Relaxed structures: Nb3Hf on amorphous Al2O3

The learned potential PET-MAD made the oxide and the electrode by melting and quenching. DFT then relaxed the atoms toward forces of 0.1 eV/Å.

A periodic stack of oxide and electrode (Al58Hf16Nb48O87), relaxed in r2SCAN:
209
Lattice="10.5 0 0 0 10.5 0 0 0 27.5185" pbc="T T T"
O 8.609 2.112 0.052
O 0.641 6.284 0.079
Al 1.437 2.642 0.199
O 8.889 5.429 0.227
O 8.7 8.011 0.209
O 4.268 9.863 0.271
O 6.281 6.418 0.412
Al 8.409 9.865 0.384
O 3.146 2.18 0.609
Al 4.466 0.989 0.713
O 0.957 0.923 0.911
O 10.451 3.475 0.928
Al 5.065 5.378 1.203
O 2.011 8.421 1.183
Al 7.375 7.483 1.256
Al 10.335 5.22 1.393
O 3.44 5.94 1.469
O 9.107 0.326 1.748
O 7.082 9.163 1.681
Al 9.123 2.163 1.782
O 5.434 1.038 2.208
Al 0.321 0.352 2.486
O 7.684 3.052 2.494
O 5.656 4.625 2.682
O 1.113 5.55 2.65
O 7.256 6.66 2.812
Al 1.886 8.798 2.804
Al 6.367 10.169 2.895
O 9.284 5.12 2.953
Al 7.527 4.8 3.088
Al 2.749 5.938 3.076
O 0.112 9.098 3.084
O 2.144 0.015 3.226
O 10.36 1.935 3.208
Al 6.237 2.266 3.253
O 2.616 7.556 3.84
O 7.149 0.857 3.972
Al 0.067 5.465 4.082
O 5.72 9.024 4.097
Al 6.636 7.478 4.234
O 3.276 4.848 4.334
O 5.098 2.821 4.498
Al 9.755 8.568 4.499
Al 5.143 4.646 4.602
O 7.159 4.533 4.823
Al 2.466 0.291 4.928
Al 0.137 2.469 4.877
O 5.392 6.49 4.936
O 0.211 7.049 4.886
O 8.159 7.963 4.98
O 0.721 4.176 5.097
O 9.365 10.125 5.446
O 4.151 0.479 5.539
Al 1.831 7.599 5.489
Al 7.902 0.943 5.595
O 1.267 1.352 5.628
O 9.039 2.413 5.589
O 1.731 9.316 5.665
Al 5.289 9.625 5.771
Al 2.397 4.505 6.001
Al 4.954 2.097 6.193
Al 7.799 3.578 6.182
O 6.746 2.156 6.373
O 4.696 4.703 6.437
O 6.914 10.055 6.359
O 2.636 6.38 6.453
Al 4.525 6.58 6.521
Al 8.305 8.916 6.57
O 4.488 8.388 6.678
Hf 0.402 10.173 7.109
O 8.173 4.407 7.673
O 7.519 7.841 7.72
Hf 4.191 3.978 8.306
O 4.997 6.541 8.283
Hf 3.139 1.058 8.427
Hf 1.177 3.126 8.849
Nb 1.653 6.531 8.81
Al 6.76 6.728 8.837
Nb 9.632 7.99 8.827
Hf 4.238 8.573 8.896
Nb 9.719 5.278 9.006
Nb 7.223 9.674 9.114
Nb 9.497 0.627 9.365
Nb 7.183 3.833 9.454
Nb 5.575 1.254 9.744
Nb 1.353 9.258 9.863
Nb 5.053 5.708 10.702
Nb 3.722 2.822 10.812
Nb 1.915 4.87 10.995
Nb 9.412 3.723 11.107
Nb 7.948 6.397 11.116
Nb 0.844 1.401 11.203
Nb 7.804 1.231 11.312
Nb 3.443 10.455 11.282
Nb 5.925 9.045 11.389
Nb 9.258 9.226 11.447
Nb 0.149 6.768 11.575
Hf 3.269 7.494 11.813
Nb 6.454 3.939 12.052
Nb 1.345 9.274 12.839
Hf 5.311 1.478 12.982
Nb 3.797 4.617 13.174
Hf 6.205 6.754 13.419
Nb 2.425 1.67 13.49
Nb 0.592 3.826 13.478
Nb 10.166 0.635 13.644
Nb 7.465 9.94 13.556
Nb 8.928 5.361 13.666
Hf 8.074 2.505 13.921
Nb 1.749 6.568 14.07
Nb 4.367 9.33 14.081
Nb 9.436 8.058 14.393
Nb 5.732 3.943 15.011
Nb 4.381 6.682 15.638
Nb 6.235 0.672 15.667
Nb 2.465 4.303 15.726
Hf 1.625 9.225 15.682
Nb 3.782 1.588 15.875
Nb 6.901 8.426 15.942
Nb 1.069 1.809 16.091
Hf 9.469 3.579 16.23
Nb 7.488 5.761 16.195
Nb 0.194 6.21 16.19
Hf 9.171 0.136 16.253
Nb 4.401 9.396 17.058
Nb 7.08 2.637 17.32
Nb 9.377 8.036 17.459
Nb 4.435 4.477 17.587
Hf 2.597 7.001 17.867
Nb 1.865 0.001 17.985
Nb 1.09 4.433 18.321
Hf 5.851 7.074 18.323
Nb 7.232 10.186 18.27
Nb 2.581 2.506 18.399
Nb 5.121 1.305 18.553
Hf 8.902 5.31 18.588
Hf 9.916 1.928 18.665
Al 6.306 4.273 19.547
O 1.798 6.164 19.618
O 9.488 7.254 19.826
O 6.598 7.465 20.277
O 7.859 4.695 20.375
Al 3.579 5.288 20.431
O 5.173 1.397 20.545
O 7.774 9.751 20.572
Al 0.462 6.616 20.678
O 5.11 4.197 20.921
Al 8.235 8.024 20.868
Al 6.382 0.194 21.138
Al 9.275 3.863 21.11
O 3.925 6.92 21.363
O 10.409 5.166 21.639
Al 5.421 7.758 21.572
Al 5.38 2.686 21.83
O 2.589 4.943 21.948
O 1.145 7.55 21.994
O 5.219 9.517 21.985
O 6.841 1.481 22.299
O 8.832 7.56 22.544
O 9.039 3.185 22.69
Al 2.711 6.668 22.746
Al 1.118 4.63 22.848
O 4.197 1.748 22.85
O 6.308 6.943 22.861
Al 4.148 10.304 23.2
O 5.734 3.663 23.395
Al 8.072 2.001 23.456
Al 10.44 7.316 23.459
O 1.277 3.01 23.575
Al 5.675 5.415 23.607
O 2.439 0.35 23.655
O 3.189 8.424 23.834
Al 2.731 2.088 23.868
O 1.234 6.073 23.898
O 4.055 6.011 24.017
Al 7.703 7.328 24.055
O 0.193 9.02 24.106
O 9.459 1.072 24.206
Al 5.342 2.096 24.399
Al 1.842 9.424 24.431
O 7.717 9.145 24.524
O 5.148 0.232 24.594
Al 10.494 2.485 24.74
Al 9.296 9.898 24.812
O 7.046 1.949 24.899
O 6.796 5.896 24.947
O 9.308 6.994 25.025
O 3.785 2.688 25.138
Al 4.098 7.403 25.067
O 9.779 3.821 25.48
Al 6.275 9.705 25.513
O 5.487 8.195 25.604
O 1.035 1.793 26.051
O 1.956 9.642 26.172
Al 6.436 5.295 26.528
O 3.125 7.207 26.525
O 9.707 10.035 26.536
Al 7.061 1.95 26.698
O 7.215 3.803 26.682
O 7.113 0.049 26.833
Al 3.891 3.218 26.832
Al 9.614 6.78 26.765
Al 0.758 0.236 26.863
Al 8.962 3.783 26.973
O 5.342 2.029 27.091
O 2.276 4.165 27.053
O 4.814 4.711 27.081
Al 2.359 5.886 27.439
Al 3.003 8.81 27.385

A periodic stack of oxide and electrode (Al58Hf16Nb48O87), relaxed in r2SCAN:
209
Lattice="10.5 0 0 0 10.5 0 0 0 27.5394" pbc="T T T"
O 9.974 1.071 0.037
O 2.369 1.81 0.326
O 7.193 2.658 0.351
O 6.873 7.697 0.622
Al 8.317 1.356 0.825
O 2.232 9.84 0.817
Al 2.164 7.997 0.974
Al 0.356 10.046 1.003
O 0.204 3.301 1.246
O 5.135 3.73 1.201
Al 6.913 4.349 1.244
O 4.102 8.021 1.156
Al 1.395 4.789 1.438
Al 2.445 0.868 1.778
O 0.447 8.386 1.751
O 2.179 6.474 1.905
O 10.366 5.482 2.21
O 8.625 0.94 2.44
O 6.422 5.759 2.384
Al 7.152 7.359 2.402
O 0.837 0.631 2.468
Al 9.649 3.898 2.502
Al 4.11 3.463 2.623
O 7.906 3.923 2.641
O 2.573 4.234 2.661
O 3.706 1.679 2.825
Al 10.459 7.114 2.858
Al 4.409 8.169 2.886
O 8.712 7.442 3.24
O 6.113 8.584 3.195
Al 9.968 1.139 3.518
Al 2.518 5.82 3.64
O 3.656 9.564 3.717
O 10.026 2.92 3.922
Al 6.723 4.676 3.966
O 4.016 6.807 3.977
O 4.977 3.974 4.107
Al 4.175 0.749 4.223
O 1.143 6.896 4.199
Al 6.307 9.414 4.818
O 5.861 0.671 4.852
O 6.729 6.282 4.936
O 9.885 0.27 4.983
O 9.19 5.419 4.992
O 7.386 3.369 5.135
O 2.464 4.735 5.109
Al 8.443 7.039 5.071
Al 9.105 3.727 5.248
Al 5.105 6.769 5.461
O 7.755 8.838 5.491
O 3.111 0.517 5.613
Al 3.344 9.233 5.559
O 5.002 8.55 5.718
Al 4.002 4.055 5.865
Al 0.926 7.152 5.935
O 9.865 7.88 5.918
Al 6.537 2.083 6.005
Al 9.31 9.557 6.029
Al 1.232 4.14 6.318
O 2.231 8.255 6.426
O 5.078 2.826 6.599
O 10.152 3.203 6.564
O 4.571 5.601 6.626
O 2.521 3.013 6.785
O 0.957 5.75 6.981
Al 2.388 1.221 7.12
O 7.726 1.553 7.204
O 9.605 10.215 7.643
Al 9.551 1.748 7.711
Nb 2.752 8.311 8.597
Nb 4.631 2.697 8.781
Nb 1.937 5.863 8.849
Nb 4.742 6.181 8.832
Nb 1.488 3.027 9.101
Nb 3.727 0.374 9.242
Nb 0.755 0.119 9.255
Hf 7.028 1.215 9.258
Nb 9.624 4.885 9.384
Nb 8.866 9.481 9.489
Hf 5.602 8.765 9.862
Nb 7.899 6.739 10.083
Nb 6.813 3.928 10.433
Nb 9.66 2.295 10.605
Nb 4.018 4.379 10.678
Hf 0.24 7.641 10.755
Nb 2.563 9.727 11.24
Nb 2.051 1.927 11.302
Nb 1.093 4.596 11.338
Hf 3.168 6.909 11.306
Nb 5.01 1.499 11.575
Nb 6.186 6.617 11.926
Hf 7.368 9.864 11.998
Nb 10.387 0.013 12.232
Nb 8.831 4.917 12.238
Nb 4.562 9.213 12.794
Hf 7.925 2.165 12.936
Nb 3.205 3.723 13.211
Nb 5.816 3.923 13.196
Hf 9.017 7.659 13.338
Nb 1.675 8.446 13.527
Nb 0.917 5.807 13.598
Nb 2.703 0.781 13.739
Nb 0.133 2.75 13.656
Hf 4.177 6.459 14.046
Nb 6.308 8.554 14.48
Hf 5.469 1.194 14.566
Nb 7.099 5.587 14.769
Nb 8.482 10.422 14.819
Nb 0.721 0.242 15.28
Nb 1.869 3.243 15.435
Nb 3.495 9.179 15.735
Hf 9.796 4.91 15.935
Nb 0.298 7.942 15.882
Nb 7.606 2.716 16.034
Hf 4.73 4.113 16.034
Nb 2.386 6.181 16.086
Nb 8.085 7.601 16.352
Nb 5.321 7.128 16.711
Nb 3.131 1.222 16.836
Nb 6.226 10.248 16.961
Nb 10.422 2.026 17.129
Nb 9.168 9.804 17.349
Nb 7.136 5.051 17.786
Hf 1.96 4.198 18.032
Hf 1.423 9.613 18.138
Nb 3.054 7.284 18.336
Hf 5.35 2.383 18.401
Hf 10.06 6.73 18.353
Nb 7.951 1.361 18.6
Nb 4.282 9.628 18.702
Nb 9.549 3.785 18.797
Nb 4.655 5.308 18.877
Hf 6.914 8.054 18.939
Al 2.186 1.595 19.354
O 1.776 10.464 20.122
O 4.964 2.084 20.466
O 7.57 0.877 20.698
O 7.792 8.559 20.715
O 2.261 2.57 20.908
O 10.02 3.707 20.961
O 4.606 4.691 20.981
O 4.972 9.854 20.999
Al 8.883 2.311 21.123
Al 8.714 10 21.22
Al 5.881 0.836 21.269
O 9.957 0.918 21.288
Al 3.892 3.126 21.378
Al 0.788 10.342 21.544
Al 7.621 6.987 21.569
Al 1.073 3.619 21.745
O 5.733 7.207 21.741
O 10.211 8.971 21.868
O 7.301 5.239 22.14
Al 5.559 5.521 22.139
Al 4.823 8.639 22.229
O 2.14 4.866 22.282
O 8.354 2.644 22.845
O 6.078 1.395 22.912
O 8.238 10.124 22.955
O 1.296 0.142 23.246
O 4.032 3.078 23.185
O 8.175 7.481 23.198
Al 8.253 4.351 23.317
O 3.344 8.719 23.28
O 0.745 2.923 23.404
Al 9.391 8.774 23.496
Al 3.265 4.662 23.561
Al 7.772 1.14 23.772
O 4.842 5.502 23.781
O 5.707 9.009 23.757
O 9.675 5.054 24.093
Al 1.856 9.189 24.09
Al 0.53 1.406 24.257
Al 5.163 2.089 24.304
Al 7.074 8.159 24.427
O 0.4 8.263 24.441
Al 0.625 4.234 24.594
O 9.418 0.926 24.818
Al 4.288 9.526 24.766
O 4.098 0.819 24.888
O 7.385 4.482 24.877
O 2.201 5.048 24.918
O 6.676 1.245 25.229
O 8.397 8.974 25.257
Al 5.74 5.21 25.359
O 6.642 6.892 25.613
O 2.649 9.581 25.615
O 1.484 1.679 25.688
O 5.12 3.476 25.733
Al 8.884 4.798 25.897
O 10.269 3.678 26.09
Al 0.237 7.759 26.156
O 5.289 9.128 26.275
Al 9.125 10.358 26.253
Al 2.942 0.815 26.379
O 9.461 6.55 26.368
Al 2.719 5.695 26.516
Al 6.136 0.184 26.552
O 4.465 6.148 26.551
Al 7.836 6.89 26.945
O 1.782 7.205 26.873
O 10.321 9.242 26.976
Al 0.793 2.587 27.235
O 4.816 1.078 27.331
Al 5.461 2.704 27.319
Al 5.192 7.667 27.314
O 7.679 0.015 27.362
O 2.021 4.422 27.411
O 7.699 5.16 27.382

A periodic stack of oxide and electrode (Al58Hf16Nb48O87), relaxed in r2SCAN:
209
Lattice="10.5 0 0 0 10.5 0 0 0 27.9388" pbc="T T T"
O 8.51 8.614 0.106
O 0.673 0.966 0.209
O 6.241 0.256 0.313
O 8.343 2.013 0.43
O 5.952 7.621 0.507
Al 6.825 9.09 0.733
Al 6.625 6.047 0.772
Al 9.574 7.338 0.797
Al 3.459 6.244 1.131
Al 2.179 1.59 1.245
Al 9.87 1.633 1.181
O 5.017 5.226 1.268
Al 1.929 8.858 1.405
Al 7.171 1.148 1.749
O 8.215 6.522 1.652
O 0.519 7.768 1.752
O 6.037 2.46 1.919
O 3.198 2.915 1.942
O 3.356 7.901 2.005
O 2.154 5.415 2.054
O 2.228 10.498 2.169
O 0.652 2.329 2.289
Al 4.861 3.658 2.3
O 6.95 9.82 2.429
O 8.879 1.18 2.637
Al 1.071 6.353 3.133
Al 2.368 3.838 3.247
Al 8.282 6.204 3.368
Al 10.155 1.768 3.737
O 4.064 4.432 3.732
O 7.202 4.896 3.669
O 9.965 5.944 3.778
Al 3.562 8.231 3.787
Al 2.125 0.46 3.885
Al 6.769 9.094 4.032
O 1.832 7.667 4.09
O 7.948 7.752 4.233
O 2.41 2.151 4.321
O 5.269 8.099 4.306
O 0.449 0.282 4.449
O 1.539 4.88 4.438
O 3.292 9.849 4.589
O 9.859 3.123 4.759
O 5.142 2.2 4.992
Al 3.954 5.127 5.331
Al 7.085 4.622 5.376
Al 10.432 4.934 5.354
O 6.816 10.328 5.375
Al 3.568 2.316 5.662
O 3.48 6.837 5.73
O 5.62 5.566 5.829
Al 6.429 1.552 5.868
Al 1.763 7.434 5.866
O 7.544 2.952 6.03
O 8.496 5.607 6.001
Al 8.426 7.424 5.95
Al 5.237 7.361 6.051
Al 0.013 10.04 6.11
Al 9.301 2.575 6.391
O 3.373 3.899 6.42
O 9.601 8.593 6.379
Al 3.241 9.893 6.414
O 0.576 6.348 6.485
O 1.639 9.137 6.511
O 6.859 7.928 6.64
O 9.761 0.968 6.732
O 3.287 1.048 6.858
O 4.644 8.954 6.914
O 10.248 3.947 7.012
Al 6.367 9.721 7.124
O 6.04 0.991 7.519
Al 0.894 3.961 8.423
Nb 3.865 3.974 8.462
Nb 8.631 4.957 8.496
Hf 10.475 6.962 8.498
Nb 4.253 1.521 8.825
Nb 7.222 7.935 8.913
Nb 6.744 3.286 9.251
Nb 4.636 8.524 9.317
Nb 6.748 0.484 9.72
Nb 2.675 5.846 9.785
Nb 9.58 2.061 10.014
Nb 5.714 5.925 9.96
Nb 2.113 8.95 9.998
Hf 9.196 9.542 10.043
Nb 2.02 2.616 10.489
Nb 10.423 4.799 10.71
Hf 8.284 6.629 11.098
Nb 3.901 0.138 11.187
Hf 4.417 3.86 11.402
Nb 6.402 8.911 11.531
Nb 0.807 0.261 11.626
Nb 7.764 3.666 11.62
Nb 0.763 7.404 11.67
Hf 3.863 7.238 12.071
Nb 5.891 1.677 12.292
Nb 8.324 0.678 12.523
Nb 10.447 2.782 12.587
Nb 1.918 4.909 12.56
Nb 9.527 9.006 12.936
Hf 6.201 5.518 13.248
Nb 2.227 9.313 13.377
Hf 2.835 1.903 13.456
Hf 9.515 5.828 13.556
Nb 5.118 10.313 14.009
Hf 7.378 8.089 14.495
Nb 0.226 0.839 14.607
Hf 8.288 3.094 14.584
Nb 5.429 3.054 14.827
Nb 3.586 4.93 14.768
Nb 0.767 3.844 14.875
Nb 1.706 6.798 14.876
Nb 4.524 7.842 14.852
Nb 8.07 0.269 15.535
Nb 10.277 8.539 15.491
Nb 2.584 9.659 15.99
Nb 6.428 5.93 16.061
Nb 2.612 2.055 16.387
Nb 9.268 5.605 16.43
Nb 5.241 1.012 16.487
Nb 10.098 2.477 16.974
Nb 1.61 4.829 17.179
Nb 3.671 7.012 17.324
Nb 4.443 4.146 17.371
Nb 8.463 8.158 17.44
Hf 5.882 8.872 17.417
Hf 7.277 3.342 17.557
Nb 0.233 10.464 17.593
Nb 0.931 7.526 17.759
Nb 8.048 0.594 18.034
Hf 6.488 6.003 18.843
Hf 2.978 10.045 18.755
Nb 1.904 2.533 18.863
Hf 4.837 1.909 19.029
Hf 9.872 4.818 19.124
Nb 2.905 5.614 19.327
Al 8.613 9.914 20.548
Al 8.271 2.113 20.615
O 10.327 9.034 20.605
O 9.483 6.109 20.753
O 2.515 9.699 20.756
O 6.707 6.088 20.951
O 7.213 0.471 21.132
O 9.605 0.882 21.074
O 9.475 3.575 21.136
Al 0.741 0.011 21.173
O 3.239 6.44 21.23
O 4.889 1.492 21.345
O 1.418 1.947 21.263
O 5.189 8.774 21.337
Al 8.11 4.935 21.411
Al 3.401 8.254 21.362
O 7.094 3.404 21.538
Al 9.711 7.686 21.492
Al 3.15 1.993 21.585
Al 6.516 7.64 21.747
O 8.084 8.447 21.666
Al 5.716 10.448 21.832
O 3.839 3.673 21.95
Al 5.532 3.041 22.146
Al 0.363 3.106 22.112
O 1.123 4.737 22.549
Al 2.926 5.136 22.458
O 0.18 7.45 22.999
O 0.852 10.131 22.95
O 8.535 5.587 23.116
O 3.048 8.214 23.112
O 2.991 1.379 23.314
Al 10.359 5.768 23.414
O 6.046 7.261 23.462
O 5.337 10.351 23.55
O 0.277 2.482 23.767
O 5.706 2.535 23.803
O 3.667 5.602 23.937
Al 1.411 8.595 23.892
Al 4.253 7.201 24.018
Al 1.429 0.886 24.074
Al 4.459 1.328 24.321
Al 7.294 6.248 24.302
O 6.44 4.982 25.049
O 10.481 5.197 25.074
Al 5.54 9.533 25.146
Al 5.514 3.585 25.239
O 1.981 9.865 25.152
O 1.617 7.327 25.328
O 3.889 2.899 25.378
Al 0.199 3.315 25.4
O 4.362 8.194 25.5
O 8.379 6.915 25.569
O 7.092 9.3 25.715
O 1.256 1.657 25.782
O 4.759 0.449 25.862
O 10.024 9.61 26.039
O 9.127 3.558 26.248
Al 8.587 8.688 26.212
Al 9.008 5.431 26.422
Al 2.778 8.185 26.376
Al 2.603 2.658 26.474
O 1.549 4.065 26.539
Al 1.301 5.908 26.451
Al 0.95 10.394 26.636
O 6.13 2.712 26.729
Al 7.72 3.231 27.297
Al 5.141 1.303 27.35
O 2.758 6.603 27.447
O 10.246 6.24 27.459
O 7.594 4.989 27.616
O 2.047 9.236 27.627
O 3.352 1.664 27.745

A periodic stack of oxide and electrode (Al58Hf16Nb48O87), relaxed in r2SCAN:
209
Lattice="10.5 0 0 0 10.5 0 0 0 27.3601" pbc="T T T"
O 8.135 0.209 0.028
O 5.587 3.132 0.163
Al 7.176 6.953 0.156
Al 5.111 4.946 0.441
O 5.437 6.701 0.407
O 8.426 2.567 0.609
O 3.36 4.755 0.784
O 0.185 6.515 0.773
Al 1.909 7.789 0.919
Al 2.931 10.307 1.001
O 4.578 0.71 1.062
O 3.592 8.64 1.118
O 0.939 3.78 1.243
Al 0.689 2.119 1.259
Al 6.911 3.153 1.308
O 7.012 8.334 1.295
O 1.221 9.408 1.354
Al 8.383 0.939 1.666
Al 5.222 8.088 1.666
O 2.207 1.303 1.835
O 6.193 4.578 2.043
Al 2.048 4.823 2.068
O 2.385 6.609 2.182
Al 9.871 6.245 2.316
O 10.049 1.393 2.422
O 6.868 1.664 2.352
O 8.053 6.371 2.45
O 8.688 9.948 2.532
Al 10.467 9.567 2.638
Al 5.406 0.717 2.654
Al 8.132 8.277 2.718
O 9.922 7.912 2.84
O 5.465 9.49 2.975
O 5.062 6.98 3.132
O 3.077 3.871 3.21
O 0.431 5.289 3.315
Al 2.72 2.133 3.356
Al 6.529 5.746 3.37
Al 3.298 7.186 3.597
O 4.304 1.483 3.827
O 2.436 8.563 4.091
Al 10.443 1.346 4.212
O 1.423 2.102 4.441
O 0.217 10.08 4.371
O 7.592 8.293 4.485
Al 6.037 9.18 4.634
Al 3.841 4.484 4.664
O 5.537 4.943 4.668
Al 0.899 5.781 4.903
O 2.769 5.933 4.85
O 6.36 0.38 4.998
O 7.854 5.736 5.024
O 9.137 2.119 5.136
Al 1.192 8.83 5.242
O 0.041 7.324 5.412
Al 4.938 1.748 5.519
Al 8.639 7.25 5.612
Al 7.638 1.346 5.758
O 6.462 2.696 5.833
O 3.797 3.187 5.839
O 4.926 8.492 5.841
Al 6.848 4.548 5.948
O 0.474 4.578 6.117
Al 9.848 3.207 6.527
O 2.089 9.179 6.745
O 4.413 0.729 6.882
O 8.219 0.248 7.023
O 8.275 3.891 7.121
Al 3.899 9.526 7.055
Hf 4.813 6.82 7.215
O 0.06 1.802 7.332
O 8.418 7.771 7.312
Al 3.723 3.808 7.544
Al 9.793 0.338 7.96
Hf 1.205 5.158 8.001
Hf 7.21 9.308 8.309
Nb 6.239 3.848 8.378
Hf 1.827 8.434 8.729
Hf 4.913 1.06 8.958
Nb 8.963 4.383 9.142
Hf 9.536 7.383 9.126
Nb 0.38 2.552 9.36
Nb 6.632 6.372 9.425
Nb 4.579 8.475 9.552
Nb 3.748 5.783 9.725
Nb 7.805 1.361 9.937
Nb 3.016 3.221 10.022
Nb 2.49 0.387 10.506
Hf 10.228 10.204 10.538
Nb 6.096 3.869 10.813
Hf 0.901 5.339 10.837
Nb 7.561 8.643 11.239
Nb 8.378 5.729 11.512
Nb 9.075 2.978 11.682
Nb 2.628 7.915 11.691
Nb 4.925 9.712 11.92
Nb 5.468 6.668 12.041
Nb 4.169 1.878 12.128
Nb 6.991 0.95 12.367
Nb 1.327 2.58 12.55
Nb 3.332 4.763 12.56
Hf 10.164 7.971 12.552
Nb 9.553 0.482 13.277
Nb 2.308 10.307 13.348
Hf 6.199 3.632 13.423
Nb 0.108 5.186 13.394
Nb 7.455 6.247 13.908
Nb 7.469 8.946 14.21
Nb 4.591 8.295 14.319
Nb 9.026 3.329 14.363
Nb 5.362 0.679 14.461
Hf 1.908 7.323 14.657
Nb 3.501 2.605 14.87
Nb 4.386 5.498 14.916
Nb 10.363 9.462 15.216
Nb 0.695 1.619 15.299
Nb 1.595 4.47 15.554
Nb 9.564 6.489 15.632
Nb 8.04 0.934 15.934
Nb 2.819 10.247 16.049
Nb 6.645 3.78 16.131
Nb 6.274 6.774 16.309
Nb 5.711 9.476 16.686
Nb 9.752 3.505 16.929
Nb 3.499 7.441 17.139
Nb 8.506 8.583 17.076
Nb 5.064 1.632 17.211
Nb 4.131 4.619 17.399
Nb 2.17 2.56 17.463
Nb 1.105 8.486 17.489
Hf 10.338 0.546 17.961
Hf 8.069 5.554 18.135
Hf 0.688 5.788 18.108
Hf 7.663 2.508 18.47
Nb 3.574 10.021 18.614
Nb 7.188 10.358 18.61
Hf 5.778 7.771 19.124
O 9.427 6.201 19.613
Al 3.994 2.631 19.713
Al 9.546 8.125 19.65
O 0.197 0.899 20.043
O 7.852 8.452 20.261
O 8.101 2.046 20.531
Al 1.31 10.075 20.454
O 3.151 10.287 20.592
O 5.332 3.07 20.91
O 0.331 8.557 20.888
Al 9.81 2.01 21.027
O 2.879 3.277 21.116
Al 9.598 5.156 21.075
O 0.012 3.606 21.151
O 0.874 5.922 21.185
O 5.48 7.833 21.214
O 7.819 4.549 21.361
Al 6.977 3.01 21.478
Al 1.642 4.421 21.778
Al 1.403 7.486 21.812
Al 7.006 8.596 21.802
Al 4.285 4.12 21.963
O 3.039 8.068 21.965
O 3.153 5.472 22.273
O 1.499 10.411 22.328
O 5.587 5.393 22.371
Al 4.349 6.869 22.352
Al 3.217 9.855 22.407
O 7.22 10.093 22.542
O 9.153 6.062 22.566
O 9.633 1.28 22.7
Al 7.368 5.727 22.716
O 6.859 2.22 23.091
O 4.32 0.523 23.244
O 7.203 7.492 23.179
Al 8.005 0.862 23.313
O 0.775 4.541 23.441
Al 0.549 0.625 23.558
O 4.517 3.506 23.643
O 0.944 7.5 23.612
Al 10.429 6.088 23.693
Al 5.218 1.925 23.791
O 4.869 6.869 24.199
O 3.172 9.142 24.227
O 7.078 5.032 24.407
Al 5.207 5.058 24.368
O 1.199 2.007 24.495
Al 6.3 7.799 24.673
Al 0.48 3.561 24.857
Al 1.676 8.57 24.902
O 8.292 0.592 25.04
O 0.756 10.104 25.003
Al 4.283 10.251 25.019
O 9.748 5.929 25.321
O 5.838 9.415 25.277
O 9.286 3.268 25.445
O 5.138 1.332 25.468
Al 8.336 4.806 25.642
Al 1.64 1.055 25.983
O 1.389 4.653 25.969
O 4.496 4.813 25.955
O 7.565 7.938 26.019
Al 7.458 9.792 26.066
O 1.65 7.55 26.391
Al 8.966 1.674 26.468
Al 0.555 6.124 26.517
O 2.978 10.462 26.494
O 2.886 2.426 26.559
Al 2.958 4.171 26.564
O 0.23 1.456 27.014
Al 4.518 1.836 27.037
O 7.663 5.318 27.126
